Relaxed structures: amorphous Ta78La13Al9 oxide

A learned potential made each cell by melting and quenching, and DFT then relaxed it at 0 K.

A cell of the glass, with its volume free (Al3La4O68Ta23), relaxed in r2SCAN+rVV10:
98
Lattice="11.2508 0 0 0 11.2508 0 0 0 11.2508" pbc="T T T"
O 7.476 5.092 0.216
O 4.164 9.861 0.2
O 9.296 10.949 0.348
O 3.424 1.202 0.35
O 11.238 8.69 0.518
O 10.454 3.859 0.603
Ta 4.616 8.09 0.589
Ta 7.883 9.841 0.649
La 0.265 0.06 0.922
O 9.657 6.429 0.92
O 7.704 2.223 0.959
O 1.106 6.249 1.056
O 2.684 8.172 1.336
O 5.407 3.591 1.351
O 4.272 6.314 1.603
O 6.133 8.841 1.602
Ta 10.091 4.81 2.122
Ta 3.338 1.038 2.215
O 1.539 1.998 2.168
Al 2.531 6.324 2.172
Ta 10.369 7.935 2.16
O 8.801 8.821 2.206
O 5.018 0.23 2.451
O 10.158 1.064 2.529
Ta 8.41 1.46 2.546
O 2.281 10.755 2.464
O 7.505 10.987 2.458
Ta 4.985 4.667 2.732
O 8.763 3.678 2.926
O 2.986 4.69 2.888
O 6.3 6.054 2.886
O 0.387 4.29 3.041
O 0.248 9.134 3.186
O 10.254 6.459 3.305
Ta 5.888 9.975 3.349
O 4.222 9.141 3.509
O 3.587 2.34 3.625
Ta 2.241 9.032 3.572
Ta 1.786 3.184 3.662
O 2.164 7.166 3.676
O 6.097 3.813 4.126
O 6.81 8.482 4.232
O 7.972 1.751 4.402
Ta 6.402 6.73 4.681
Ta 7.878 3.631 4.835
O 7.951 5.662 4.886
O 0.725 2.266 4.971
O 4.622 5.943 5.049
O 5.972 10.877 5.063
O 1.998 9.655 5.24
O 9.808 3.973 5.469
O 2.01 4.305 5.492
O 8.722 10.156 5.612
La 10.972 9.654 6.066
Ta 0.193 3.557 6.37
Ta 3.29 5.483 6.42
Ta 7.236 10.692 6.472
O 2.098 6.781 6.628
O 6.598 7.107 6.577
O 7.558 3.613 6.704
O 10.375 7.563 6.874
La 8.839 5.946 7.156
O 7.48 0.982 7.446
O 0.125 5.183 7.395
O 1.635 0.069 7.712
O 10.013 2.496 7.658
Al 0.63 6.994 7.661
O 1.125 2.681 7.807
O 1.194 8.731 7.762
O 6.709 9.417 7.761
O 10.204 11.006 7.847
Al 8.225 2.476 7.892
O 4.578 6.267 7.91
O 3.073 4.409 7.988
O 4.101 8.767 7.968
Ta 5.785 7.78 8.264
Ta 0.123 1.066 8.366
Ta 2.577 9.8 8.433
O 7.368 6.698 8.937
O 4.011 11.184 8.967
O 7.923 3.132 9.475
O 9.665 5.626 9.483
O 0.89 6.715 9.453
Ta 3.76 5.234 9.614
La 0.357 4.162 9.882
O 5.373 4.542 10.074
O 0.211 1.354 10.184
O 5.612 7.853 10.243
O 1.93 9.459 10.164
O 5.621 1.929 10.286
O 3.312 6.99 10.455
Ta 4.8 0.247 10.572
O 2.521 4.328 10.609
Ta 8.409 6.422 10.567
O 8.332 8.342 10.846
Ta 6.744 3.311 10.93
O 6.565 10.726 10.861
Ta 1.452 7.672 11.006

A cell of the glass, with its volume free (Al3La4O68Ta23), relaxed in r2SCAN+rVV10:
98
Lattice="11.1645 0 0 0 11.1645 0 0 0 11.1645" pbc="T T T"
O 5.827 9.878 0.038
Ta 4.608 4.068 0.141
O 7.35 1.117 0.298
O 1.34 1.581 0.389
Ta 10.824 2.925 0.462
O 10.187 4.95 0.502
O 0.706 8.69 0.515
Ta 4.109 9.446 0.538
O 3.38 7.706 0.654
O 8.383 9.534 0.719
O 6.388 3.917 0.97
O 3.779 2.658 1.222
Ta 2.806 1.024 1.396
Ta 7.405 2.496 1.557
O 9.179 2.964 1.752
O 2.653 10.126 1.929
O 0.566 3.369 2.036
O 7.009 7.333 2.1
O 9.835 7.433 2.142
Ta 8.415 8.573 2.3
O 1.213 6.348 2.364
O 4.88 8.892 2.428
O 4.319 5.892 2.465
O 4.386 0.406 2.854
La 10.297 5.23 2.92
Al 5.463 7.212 2.86
La 0.585 8.729 2.874
O 1.729 1.123 3.03
O 9.625 10.01 3.045
O 6.635 2.173 3.19
Ta 2.719 6.067 3.426
O 2.294 4.178 3.718
O 2.887 7.999 3.682
Ta 3.622 9.835 3.726
Ta 1.21 2.691 3.915
O 7.307 10.942 3.937
O 8.299 5.498 4.176
O 10.559 3.038 4.296
Ta 5.723 0.859 4.357
O 8.131 8.434 4.376
O 5.745 6.962 4.62
O 0.352 6.717 4.805
O 2.068 10.061 4.877
Ta 8.961 10.428 4.872
O 4.371 2.14 4.961
O 4.89 10.331 4.99
O 3.24 5.983 5.292
Ta 7.723 6.778 5.3
O 10.648 9.543 5.328
O 9.435 1.002 5.381
O 1.72 2.413 5.713
O 6.434 1.065 6.147
Ta 9.776 2.812 6.177
O 8.125 3.438 6.361
O 10.651 4.487 6.352
Ta 4.664 6.391 6.42
Ta 3.471 2.757 6.537
O 9.181 6.848 6.53
Ta 1.015 9.832 6.54
Ta 11.084 6.405 6.565
O 8.066 10.056 6.606
O 4.38 8.192 6.733
O 4.635 4.269 6.812
O 6.586 6.1 6.759
O 0.516 0.308 7.051
O 1.574 5.739 7.347
O 0.386 8.152 7.493
Ta 6.988 0.041 7.626
O 3.794 1.388 7.644
O 2.577 10.03 7.703
O 10.017 2.04 7.997
Al 4.118 9.328 8.016
O 2.235 3.36 8.137
La 6.618 4.147 8.189
O 5.531 10.309 8.202
O 4.229 6.273 8.376
O 7.23 1.835 8.488
O 10.673 5.447 8.728
La 1.758 0.902 9.008
Ta 1.474 4.821 9.004
O 0.443 10.134 9.409
O 8.144 10.917 9.352
Ta 8.918 1.698 9.468
O 7.694 5.765 9.468
O 1.679 6.887 9.717
O 3.958 8.709 9.695
O 5.047 3.225 9.813
Ta 0.357 8.39 9.945
O 0.502 3.469 10.022
O 8.813 3.459 10.1
Ta 9.393 5.704 10.076
Ta 3.661 6.777 10.123
O 9.803 7.561 10.16
O 2.876 4.864 10.475
O 10.096 1.261 10.916
O 5.134 5.893 10.928
Al 7.4 10.562 10.939
O 3.395 0.001 10.99

A cell of the glass, with its volume free (Al3La4O68Ta23), relaxed in r2SCAN+rVV10:
98
Lattice="11.0523 0 0 0 11.0523 0 0 0 11.0523" pbc="T T T"
Ta 8.711 10.066 0.085
La 1.216 4.007 0.28
O 3.664 0.717 0.398
O 8.962 7.591 0.379
O 0.08 6.033 0.487
Ta 8.606 2.667 0.733
O 1.052 10.967 0.674
Ta 4.927 10.197 0.772
O 6.744 2.387 0.905
O 6.903 10.022 0.924
Ta 4.754 2.345 1.019
O 4.89 4.629 1.005
O 10.571 2.6 1.137
O 6.259 6.964 1.416
O 3.037 3.085 1.596
O 8.397 4.448 1.566
O 0.386 8.288 1.624
Ta 8.092 6.257 1.724
O 9.473 10.248 1.853
O 5.248 0.627 2.027
O 2.291 5.669 1.981
O 4.668 8.96 2.186
Ta 0.375 10.204 2.232
Ta 0.42 6.329 2.471
O 0.257 4.38 2.749
Ta 3.706 4.708 2.837
O 9.623 6.594 2.786
O 8.798 2.13 2.858
O 5.179 3.16 3.037
La 7.38 0.133 3.122
O 0.373 0.947 3.155
Ta 10.593 2.596 3.161
Ta 5.853 7.771 3.216
O 7.261 8.955 3.349
O 1.906 9.734 3.264
O 4.572 6.219 3.442
O 7.212 6.297 3.534
O 0.898 7.114 4.084
O 10.568 9.526 4.231
O 3.276 3.988 4.513
O 6.374 1.459 4.938
Ta 4.9 2.697 4.881
Ta 1.332 8.851 4.861
O 3.499 1.383 4.951
O 10.83 3.111 5.026
O 2.958 7.957 5.181
O 5.653 8.024 5.206
O 8.42 10.884 5.419
O 5.598 4.094 5.937
O 8.49 7.839 5.891
Ta 9.469 9.33 5.869
La 6.895 6.108 6.034
O 1.696 10.435 5.993
O 4.364 10.2 6.234
Al 7.469 1.036 6.279
O 0.174 8.337 6.446
Ta 4.236 8.235 6.476
Ta 3.101 0.498 6.579
O 8.296 2.519 6.715
Ta 0.599 3.327 6.734
O 1.765 1.959 7.044
O 4.597 6.444 6.995
O 4.62 2.048 7.143
O 1.637 4.769 7.125
O 6.653 0.262 7.626
O 9.792 9.829 7.691
La 3.906 4.414 7.754
O 2.285 8.203 7.863
O 8.241 5.35 8.039
O 10.392 3.307 8.096
O 6.853 7.564 8.174
Ta 8.446 3.488 8.334
O 4.53 8.835 8.34
Ta 0.311 8.848 8.386
O 3.504 0.454 8.617
Ta 5.461 1.238 8.745
O 6.888 2.552 8.907
O 1.136 10.49 8.861
O 10.098 7.3 8.992
O 5.532 5.044 9.244
Al 6.09 8.99 9.165
Ta 8.247 7.041 9.357
Ta 3.163 8.046 9.616
O 7.786 8.996 9.73
O 5.637 10.657 9.917
O 1.672 2.163 9.969
O 1.248 7.962 10.02
O 3.391 6.209 10.147
Ta 2.152 0.423 10.166
O 4.709 2.502 10.164
O 9 3.551 10.192
O 10.318 9.423 10.321
O 5.177 7.999 10.468
O 7.39 5.919 10.652
Ta 5.329 5.974 10.791
O 3.226 9.565 10.778
O 8.709 0.856 10.879
Al 10.795 7.736 11.031
